Relaxed structures: Fm-3m NaF(100) on P4/nmm NdOCl(001)

8 cells of NaF(100) on 5 of NdOCl(001), with [010] along [120]; the film is strained by −0.9% and −0.9% in the plane and +0.5% along its normal. The learned potential PET-MAD placed the film on the substrate, for up to three pairs of terminations. DFT then relaxed up to 6 Å on each side of the interface, with the rest of the substrate held and the rest of the film rigid, and the same atoms of each slab alone.

The strained slab of Fm-3m NaF(100) alone (64 F and 64 Na atoms), relaxed in r2SCAN+rVV10:
128
Lattice="4.0312 8.0624 0 -8.0624 4.0312 0 0 0 30.24" pbc="T T F"
Na -1.233 1.997 7.104
F -3.248 3.006 7.085
Na -5.264 4.013 7.1
F -0.225 4.013 7.085
F -7.28 5.02 7.086
Na -2.241 5.021 7.099
F -4.256 6.029 7.082
Na 0.784 6.029 7.101
Na -6.273 7.036 7.1
F -1.232 7.036 7.083
Na -3.248 8.044 7.099
F 1.791 8.045 7.085
F -5.264 9.052 7.084
Na -0.225 9.052 7.1
F -2.24 10.06 7.083
Na -4.256 11.066 7.101
F -1.233 1.998 9.394
Na -3.248 3.006 9.389
F -5.264 4.014 9.392
Na -0.226 4.013 9.389
Na -7.282 5.019 9.39
F -2.241 5.022 9.391
Na -4.258 6.028 9.385
F 0.783 6.029 9.392
F -6.273 7.036 9.392
Na -1.232 7.036 9.387
F -3.248 8.044 9.391
Na 1.79 8.044 9.389
Na -5.264 9.05 9.388
F -0.225 9.053 9.391
Na -2.242 10.061 9.388
F -4.256 11.067 9.392
Na -1.233 2.002 11.688
F -3.248 3.009 11.689
Na -5.264 4.015 11.689
F -0.225 4.016 11.689
F -7.279 5.023 11.689
Na -2.241 5.025 11.689
F -4.256 6.031 11.688
Na 0.783 6.03 11.689
Na -6.272 7.038 11.689
F -1.232 7.039 11.688
Na -3.248 8.045 11.688
F 1.791 8.047 11.688
F -5.264 9.054 11.689
Na -0.225 9.054 11.688
F -2.24 10.062 11.688
Na -4.257 11.068 11.69
F -1.232 2.001 13.985
Na -3.247 3.009 13.985
F -5.263 4.017 13.985
Na -0.224 4.017 13.985
Na -7.279 5.024 13.985
F -2.24 5.024 13.985
Na -4.255 6.032 13.985
F 0.784 6.032 13.985
F -6.271 7.04 13.985
Na -1.232 7.04 13.985
F -3.247 8.048 13.985
Na 1.792 8.048 13.985
Na -5.263 9.056 13.985
F -0.224 9.056 13.985
Na -2.24 10.063 13.985
F -4.255 11.071 13.985
Na -1.232 2.001 16.27
F -3.247 3.009 16.27
Na -5.263 4.017 16.27
F -0.224 4.017 16.27
F -7.279 5.024 16.27
Na -2.24 5.024 16.27
F -4.255 6.032 16.27
Na 0.784 6.032 16.27
Na -6.271 7.04 16.27
F -1.232 7.04 16.27
Na -3.247 8.048 16.27
F 1.792 8.048 16.27
F -5.263 9.056 16.27
Na -0.224 9.056 16.27
F -2.24 10.063 16.27
Na -4.255 11.071 16.27
F -1.232 2.001 18.556
Na -3.247 3.009 18.556
F -5.263 4.017 18.556
Na -0.224 4.017 18.556
Na -7.279 5.024 18.556
F -2.24 5.024 18.556
Na -4.255 6.032 18.556
F 0.784 6.032 18.556
F -6.271 7.04 18.556
Na -1.232 7.04 18.556
F -3.247 8.048 18.556
Na 1.792 8.048 18.556
Na -5.263 9.056 18.556
F -0.224 9.056 18.556
Na -2.24 10.063 18.556
F -4.255 11.071 18.556
F -3.24 3.013 20.85
F -0.217 4.021 20.85
F -7.271 5.029 20.85
F -4.248 6.037 20.85
F -1.225 7.044 20.85
F 1.799 8.052 20.85
F -5.256 9.06 20.85
F -2.233 10.068 20.85
Na -1.226 2.005 20.856
Na -5.257 4.02 20.856
Na -2.234 5.028 20.856
Na 0.79 6.036 20.856
Na -6.265 7.044 20.856
Na -3.241 8.051 20.856
Na -0.218 9.059 20.856
Na -4.249 11.075 20.856
Na -3.247 3.007 23.137
Na -0.223 4.015 23.137
Na -7.278 5.023 23.137
Na -4.254 6.031 23.137
Na -1.231 7.039 23.137
Na 1.792 8.046 23.137
Na -5.262 9.054 23.137
Na -2.239 10.062 23.137
F -1.23 2.001 23.175
F -5.261 4.016 23.175
F -2.238 5.024 23.175
F 0.786 6.032 23.175
F -6.269 7.04 23.175
F -3.246 8.048 23.175
F -0.222 9.056 23.175
F -4.253 11.071 23.175
